Relaxed surfaces of Na3Ca2SbS6 (C2/m)

Miller indices refer to the conventional cell with roughly a = 6.8 Å, b = 11.9 Å, c = 7.1 Å, beta = 108.8°. A slab's termination, or an adsorbate's site, needn't be the most stable one. Unless it was free, the lattice is the bulk crystal's, which may come from another functional.

A (131) slab (8 Ca, 12 Na, 24 S and 4 Sb atoms), relaxed in r2SCAN:
48
Lattice="8.9601 0 0 3.7045 10.6772 0 0 0 24.0074" pbc="T T F"
S 9.807 2.598 7.611
S 6.133 9.394 7.597
S 4.661 4.752 7.742
Na 1.842 5.202 7.685
Ca 8.915 0.026 7.832
Na 3.46 1.749 7.793
S 7.765 6.288 7.76
S 3.048 7.85 7.778
Na 8.9 8.868 7.809
Ca 7.263 3.522 7.859
S 6.208 0.871 8.021
Sb 5.438 7.093 8.118
Na 6.381 9.806 10.445
Na 9.819 2.665 10.492
S 5.436 7.116 10.538
S 8.664 0.037 10.606
Sb 6.241 0.875 10.582
S 3.82 1.678 10.591
S 7.031 3.278 10.621
Ca 4.477 4.407 10.592
Na 8.139 6.174 10.598
Ca 11.675 7.988 10.593
S 9.129 9.147 10.597
S 10.8 5.33 10.864
S 6.254 0.873 13.143
Na 8.914 0.029 13.409
Ca 3.617 1.796 13.416
S 1.063 2.925 13.387
S 4.274 4.526 13.416
Sb 1.853 5.329 13.426
S 8.39 6.166 13.402
S 11.629 7.734 13.41
Ca 9.083 8.893 13.414
Na 7.234 3.538 13.515
S 6.362 9.765 13.469
Na 5.417 7.074 13.563
Sb 6.361 9.787 15.889
S 1.885 5.332 15.986
Ca 9.79 2.681 16.149
Na 4.634 4.454 16.214
Ca 8.139 6.178 16.175
Na 2.898 8.013 16.199
S 8.75 9.03 16.229
S 4.033 10.593 16.248
Na 6.252 1.001 16.323
S 3.433 1.451 16.265
S 7.247 3.605 16.396
S 5.665 7.486 16.41

A (10-1) slab (8 Ca, 12 Na, 24 S and 4 Sb atoms), relaxed in r2SCAN:
48
Lattice="8.0249 0 0 0 11.9071 0 0 0 24.0889" pbc="T T F"
S 4.073 0 7.481
Na 1.927 5.954 7.736
Na 2.061 1.822 7.815
S 4.176 4.196 7.781
S 7.657 4.213 7.796
S 4.176 7.712 7.781
S 7.657 7.694 7.796
Na 2.061 10.085 7.815
Ca 5.891 1.96 7.851
Ca 5.891 9.947 7.851
S 7.931 0 8.077
Sb 5.882 5.954 8.187
Na 3.912 0 10.348
Sb 7.92 0 10.61
S 1.707 1.811 10.618
S 6.114 1.812 10.636
Na 3.859 3.977 10.639
Ca 7.925 3.953 10.635
S 5.914 5.954 10.59
Na 3.859 7.93 10.639
Ca 7.925 7.954 10.635
S 1.707 10.096 10.618
S 6.114 10.095 10.636
S 1.846 5.954 10.941
S 7.923 0 13.148
Na 5.91 1.976 13.449
Na 5.91 9.931 13.449
S 3.855 0 13.499
Ca 1.844 2.001 13.454
S 0.037 4.142 13.471
S 3.655 4.141 13.453
Sb 1.849 5.954 13.479
S 0.037 7.765 13.471
S 3.655 7.766 13.453
Ca 1.844 9.906 13.454
Na 5.858 5.954 13.741
Sb 3.888 0 15.902
S 1.838 5.954 16.011
Ca 3.878 3.993 16.237
Ca 3.878 7.914 16.237
S 2.112 1.74 16.293
S 5.594 1.758 16.308
Na 7.708 4.132 16.274
Na 7.708 7.776 16.274
S 5.594 10.149 16.308
S 2.112 10.167 16.293
Na 7.842 0 16.353
S 5.696 5.954 16.608

A (111) slab (6 Ca, 9 Na, 18 S and 3 Sb atoms), relaxed in r2SCAN with the first 16 atoms held:
36
Lattice="6.8733 0 0 2.2888 10.3299 0 0 0 26.3909" pbc="T T F"
Sb 1.141 0.588 11.312
S 6.978 2.893 11.277
Na 5.722 5.753 11.312
S 4.465 8.612 11.346
S 3.219 1.546 12.459
Na 2.242 4.208 12.594
Ca 6.873 9.395 12.576
S 7.906 6.767 12.815
S 0.097 0.161 13.61
Na 5.761 2.72 13.831
Ca 3.419 7.863 13.849
S 4.784 5.382 13.966
Na 2.281 1.175 15.114
S 1.025 4.035 15.148
Sb 6.862 6.34 15.114
S 5.826 8.646 15.079
S 5.718 2.864 7.443
Na 6.829 0.362 7.711
Sb 4.846 5.102 7.678
S 6.788 6.208 8.603
S 2.258 1.088 8.798
Ca 1.113 3.618 8.87
Na 5.77 8.897 9.003
S 3.529 4.792 9.745
Ca 4.55 2.07 10.036
S 8.083 9.88 10.038
Na 2.207 7.301 10.303
Na 8.038 9.842 16.131
Ca 3.472 4.904 16.297
S 2.194 7.329 16.344
S 4.474 2.139 16.691
Ca 6.902 3.386 17.538
Na 4.559 8.266 17.512
S 5.755 5.78 17.58
S 1.509 1.009 17.929
S 3.052 2.358 18.237

A (021) slab (12 Ca, 18 Na, 36 S and 6 Sb atoms), relaxed in r2SCAN with the first 24 atoms held:
72
Lattice="8.9601 0 0 -1.7329 13.6293 0 0 0 27.9456" pbc="T T F"
Sb 6.241 1.955 11.931
Sb 5.375 8.77 11.931
S 3.812 2.69 12.267
S 2.945 9.504 12.267
Na 0.853 3.571 12.703
Na -0.013 10.386 12.703
S 7.045 4.147 12.9
S 6.179 10.962 12.9
Ca 4.484 5.194 13.411
Ca 3.617 12.009 13.411
S 1.818 5.898 14.012
S 0.951 12.713 14.012
Na 0 0 14.141
Na -0.866 6.815 14.141
S 6.276 0.916 14.271
S 5.409 7.731 14.271
Ca 3.61 1.621 14.871
Ca 2.744 8.435 14.871
S 1.048 2.668 15.383
S 0.182 9.482 15.383
Na 7.24 3.244 15.579
Na 6.374 10.058 15.579
S 4.282 4.125 16.015
S 3.415 10.94 16.015
Sb 0.608 6.118 7.621
Sb -0.253 12.941 7.619
S 7.228 6.704 7.816
S 6.366 13.519 7.82
S 2.495 1.384 8.349
S 1.626 8.194 8.34
Na 5.271 0.802 8.395
Na 4.404 7.612 8.391
Ca -0.082 2.238 9.072
Ca -0.95 9.057 9.06
S 6.258 3.038 9.526
S 5.389 9.843 9.537
S 0.877 4.826 9.724
S 0.012 11.635 9.713
Na 3.594 3.868 9.816
Na 2.731 10.707 9.822
Ca 7.111 5.523 10.444
Ca 6.249 12.339 10.447
S 4.53 6.496 10.9
S 3.669 13.298 10.889
Na 2.664 0.336 11.223
Na 1.792 7.18 11.174
S 8.767 1.177 11.57
S 7.887 7.998 11.559
Sb 1.842 4.862 16.373
Sb 0.985 11.649 16.369
S -0.586 5.582 16.781
S 7.243 12.496 16.813
Na 5.477 6.495 16.881
Na 4.552 13.366 16.954
S 2.725 7.063 17.229
S 3.614 0.472 17.509
Ca 0.965 1.331 17.836
Ca 0.153 8.107 17.987
Na 4.48 2.892 18.401
Na 3.491 9.464 18.411
S 6.239 8.706 18.558
S 7.284 2.249 18.706
S 1.896 3.862 18.708
S 0.978 10.625 18.884
Ca 7.344 11.261 19.19
Ca -0.587 5.085 19.545
S 5.927 6.862 19.581
S 7.315 0.535 19.921
Na 3.065 6.235 19.862
Na 1.609 12.985 19.898
S 0.667 7.156 20.446
S 0.322 0.124 20.487
